Relaxed point defects in ZnPS3 (C2/m)

Each is one defect in a periodic cell, named by the atoms that it adds and removes. Nearby atoms may have rearranged, and its site needn't be the most stable one. Unless it was free, the lattice is the bulk crystal's, which may come from another functional.

Cl in place of one S atom (ClP10S29Zn10, charge +1), relaxed in r2SCAN+rVV10:
50
Lattice="-7.9193 0 6.4579 0 10.2976 0 -6.9444 5.1488 -6.4706" pbc="T T T"
P -7.026 4.995 -5.249
S -5.95 10.207 -4.929
S -5.963 13.67 -4.783
S -8.942 15.391 -4.771
Cl -6.053 6.659 -4.585
S -3.952 3.462 -1.657
S -9.774 6.845 -1.722
S -6.924 5.093 -1.576
S -3.997 6.873 -1.623
S -6.933 8.607 -1.589
S -9.928 10.288 -1.629
S -3.974 10.305 -1.572
S -12.887 12.008 -1.608
S -6.916 11.991 -1.603
S -9.896 13.726 -1.61
S -12.888 5.184 -1.475
P -3.007 5.17 -1.154
P -8.889 5.118 -1.125
P -11.884 10.312 -1.14
P -5.944 10.299 -1.087
Zn -11.644 6.956 -0.25
Zn -3.034 1.758 -0.002
Zn -5.951 3.405 0.013
Zn -5.951 6.861 -0.002
Zn -0.005 6.879 0.004
Zn -3.031 8.542 -0.023
Zn -8.874 8.617 0.032
Zn -8.905 12.02 -0.017
Zn -11.844 13.698 0.017
P -2.965 5.142 1.039
P -8.926 5.157 1.065
P -11.899 10.265 1.05
P -5.943 10.294 1.105
S -1.937 3.455 1.498
S -10.901 5.201 1.514
S -1.997 6.843 1.55
S -10.948 8.54 1.539
S -4.963 1.704 1.604
S -7.978 3.457 1.607
S -4.91 5.127 1.583
S -7.926 6.849 1.564
S -4.973 8.597 1.62
S -7.906 10.321 1.607
S -10.924 11.955 1.597
S -8.979 5.271 4.727
S -5.927 3.458 4.814
S -8.864 8.661 4.907
S -8.891 1.729 4.989
P -7.902 10.338 5.491
Zn -7.974 3.681 6.203

Cl in place of one S atom (ClP10S29Zn10, charge -1), loosely relaxed in r2SCAN+rVV10:
50
Lattice="-7.9193 0 6.4579 0 10.2976 0 -6.9444 5.1488 -6.4706" pbc="T T T"
P -7.158 5.009 -4.988
Cl -5.537 7.318 -4.908
S -5.859 10.385 -4.925
S -8.93 11.848 -4.848
S -6.111 13.511 -4.835
S -12.82 8.612 -1.653
S -6.919 8.597 -1.659
S -9.906 10.331 -1.696
S -4.006 10.299 -1.687
S -3.934 3.417 -1.635
S -6.95 5.147 -1.575
S -9.864 6.85 -1.637
S -3.947 6.805 -1.573
S -6.924 11.997 -1.624
S -9.915 13.772 -1.598
S -12.916 5.157 -1.333
P -11.86 10.325 -1.178
P -8.919 5.14 -1.09
P -2.957 5.082 -1.082
P -5.935 10.293 -1.143
Zn -2.866 8.418 -0.182
Zn -8.863 8.666 -0.126
Zn -8.912 12.068 -0.066
Zn -5.908 3.386 -0.026
Zn -5.964 6.868 0.004
Zn -11.74 6.96 -0.023
Zn -14.777 8.636 0.022
Zn -2.954 1.558 0.088
Zn -12.035 13.773 0.189
P -11.827 10.354 1.017
P -2.953 5.035 1.111
P -8.914 5.16 1.105
P -5.964 10.267 1.054
S -10.698 8.759 1.538
S -2.281 9.935 1.485
S -7.921 10.345 1.524
S -10.878 12.08 1.515
S -4.982 1.668 1.568
S -1.959 3.333 1.594
S -7.938 3.462 1.596
S -4.924 5.055 1.574
S -10.86 5.222 1.639
S -7.925 6.854 1.577
S -5.102 8.547 1.612
S -5.891 6.852 4.784
S -8.922 5.137 4.854
S -8.805 8.645 4.862
S -8.868 1.687 5.082
P -7.93 10.293 5.719
Zn -7.894 6.889 6.372

Cl in place of one S atom (ClP10S29Zn10, atomic moments summing to 0.7 μB), relaxed in r2SCAN+rVV10:
50
Lattice="-7.9193 0 6.4579 0 10.2976 0 -6.9444 5.1488 -6.4706" pbc="T T T"
P -7.058 4.945 -5.129
Cl -5.732 7.139 -4.882
S -5.881 10.34 -4.904
S -6.01 13.543 -4.818
S -9.914 10.306 -1.662
S -3.947 3.427 -1.623
S -6.954 5.138 -1.622
S -9.863 6.849 -1.646
S -3.955 6.825 -1.604
S -12.85 8.602 -1.62
S -6.92 8.598 -1.624
S -3.983 10.289 -1.615
S -6.917 11.991 -1.612
S -9.907 13.748 -1.6
S -12.91 5.146 -1.419
P -8.914 5.139 -1.115
P -2.976 5.116 -1.107
P -11.867 10.313 -1.15
P -5.936 10.292 -1.111
Zn -8.872 8.627 -0.053
Zn -5.93 3.409 -0.023
Zn -11.759 6.947 -0.049
Zn -5.948 6.851 -0.018
Zn -2.989 8.502 -0.036
Zn -14.834 8.677 -0.035
Zn -8.897 12.035 -0.048
Zn -2.973 1.663 0.054
Zn -11.913 13.73 0.074
P -11.844 10.324 1.044
P -2.954 5.098 1.087
P -8.907 5.156 1.079
P -5.94 10.276 1.082
S -4.959 1.679 1.587
S -1.953 3.408 1.587
S -7.935 3.457 1.587
S -4.918 5.096 1.575
S -10.864 5.197 1.595
S -1.981 6.783 1.589
S -7.915 6.852 1.561
S -4.996 8.563 1.593
S -10.802 8.667 1.561
S -2.114 10.132 1.645
S -7.891 10.31 1.585
S -10.864 12.026 1.55
S -8.937 5.15 4.819
S -5.903 6.85 4.812
S -8.878 8.627 4.913
S -8.88 1.684 5.043
P -7.917 10.285 5.599
Zn -7.912 6.847 6.366

Cl in place of one S atom (ClP10S29Zn10, charge +1), relaxed in HSE06:
50
Lattice="-7.9193 0 6.4579 0 10.2976 0 -6.9444 5.1488 -6.4706" pbc="T T T"
P -7.032 4.987 -5.255
S -5.943 10.215 -4.931
S -5.962 13.678 -4.779
S -8.941 15.389 -4.772
Cl -6.066 6.638 -4.603
S -9.759 6.837 -1.72
S -3.961 3.47 -1.645
S -6.934 5.091 -1.576
S -4.007 6.861 -1.614
S -6.919 8.611 -1.589
S -9.938 10.289 -1.626
S -3.981 10.302 -1.576
S -12.883 12.001 -1.599
S -6.909 11.984 -1.602
S -9.896 13.734 -1.604
S -12.898 5.186 -1.466
P -8.889 5.115 -1.116
P -3.016 5.17 -1.143
P -11.884 10.312 -1.132
P -5.939 10.299 -1.083
Zn -11.637 6.961 -0.251
Zn -3.036 1.758 -0.009
Zn -5.965 3.405 0.03
Zn -5.964 6.854 0.014
Zn -0.004 6.88 0.002
Zn -3.032 8.539 -0.029
Zn -8.857 8.618 0.016
Zn -8.894 12.024 -0.03
Zn -11.843 13.697 0.028
P -2.961 5.145 1.034
P -11.901 10.265 1.043
P -8.926 5.157 1.06
P -5.94 10.295 1.094
S -1.938 3.466 1.489
S -10.891 5.204 1.511
S -1.994 6.839 1.545
S -10.94 8.554 1.526
S -4.964 1.696 1.6
S -7.982 3.465 1.607
S -4.896 5.128 1.585
S -7.939 6.844 1.57
S -4.976 8.606 1.611
S -7.893 10.325 1.6
S -10.922 11.942 1.59
S -8.999 5.277 4.732
S -5.923 3.466 4.818
S -8.864 8.668 4.912
S -8.885 1.719 4.993
P -7.903 10.335 5.5
Zn -7.974 3.684 6.201

Cl in place of one S atom (ClP10S29Zn10, atomic moments summing to 0.7 μB), loosely relaxed in HSE06:
50
Lattice="-7.9193 0 6.4579 0 10.2976 0 -6.9444 5.1488 -6.4706" pbc="T T T"
P -7.041 4.965 -5.142
Cl -5.722 7.143 -4.897
S -5.874 10.351 -4.903
S -6.03 13.554 -4.814
S -9.925 10.305 -1.656
S -3.94 3.429 -1.607
S -6.963 5.129 -1.612
S -9.856 6.838 -1.644
S -3.966 6.809 -1.592
S -12.845 8.612 -1.619
S -6.916 8.6 -1.616
S -3.994 10.283 -1.615
S -12.854 11.989 -1.648
S -6.915 11.984 -1.602
S -9.919 13.759 -1.59
S -12.923 5.149 -1.415
P -8.914 5.136 -1.106
P -2.979 5.116 -1.096
P -11.87 10.313 -1.142
P -5.937 10.289 -1.106
Zn -11.75 6.956 -0.051
Zn -2.978 8.497 -0.052
Zn -8.868 8.625 -0.054
Zn -8.898 12.04 -0.053
Zn -2.968 1.657 0.046
Zn -5.936 3.407 -0.004
Zn -5.964 6.844 -0.002
Zn -14.827 8.678 -0.032
Zn -11.928 13.726 0.083
P -11.848 10.324 1.036
P -2.958 5.107 1.081
P -8.899 5.159 1.071
P -5.94 10.282 1.071
S -10.871 12.015 1.545
S -4.952 1.669 1.583
S -1.956 3.425 1.566
S -7.935 3.467 1.586
S -4.909 5.1 1.58
S -10.849 5.197 1.579
S -7.922 6.849 1.574
S -1.985 6.784 1.585
S -4.993 8.578 1.572
S -10.797 8.684 1.554
S -2.086 10.121 1.637
S -7.883 10.318 1.575
S -8.951 5.14 4.825
S -8.874 8.628 4.893
S -8.868 1.663 5.046
P -7.919 10.269 5.603
Zn -7.922 6.847 6.374

Cl in place of one S atom (ClP10S29Zn10, charge -1), relaxed in HSE06:
50
Lattice="-7.9193 0 6.4579 0 10.2976 0 -6.9444 5.1488 -6.4706" pbc="T T T"
P -7.136 5.025 -5.002
Cl -5.532 7.32 -4.917
S -5.842 10.396 -4.928
S -6.13 13.515 -4.851
S -12.818 8.627 -1.651
S -9.917 10.338 -1.696
S -4.021 10.293 -1.67
S -3.935 3.418 -1.621
S -6.954 5.145 -1.583
S -9.855 6.84 -1.631
S -3.957 6.784 -1.567
S -6.922 8.602 -1.642
S -6.921 11.992 -1.624
S -9.909 13.781 -1.594
S -12.93 5.15 -1.341
P -11.862 10.331 -1.175
P -8.911 5.139 -1.086
P -2.964 5.078 -1.072
P -5.944 10.294 -1.129
Zn -2.869 8.412 -0.181
Zn -8.873 8.672 -0.112
Zn -8.908 12.069 -0.071
Zn -5.925 3.388 -0.012
Zn -5.975 6.861 0.02
Zn -11.74 6.969 -0.033
Zn -14.777 8.633 0.027
Zn -2.948 1.556 0.092
Zn -12.039 13.764 0.184
P -11.821 10.355 1.005
P -2.953 5.04 1.106
P -8.908 5.161 1.093
P -5.968 10.27 1.052
S -10.697 8.774 1.543
S -2.246 9.928 1.48
S -7.915 10.351 1.53
S -10.873 12.069 1.507
S -4.98 1.659 1.562
S -1.962 3.349 1.589
S -7.941 3.471 1.597
S -4.914 5.053 1.576
S -10.847 5.22 1.62
S -1.986 6.695 1.618
S -7.932 6.851 1.579
S -5.096 8.562 1.603
S -5.892 6.849 4.779
S -8.938 5.127 4.858
S -8.801 8.652 4.854
S -8.862 1.667 5.088
P -7.929 10.28 5.725
Zn -7.9 6.88 6.367
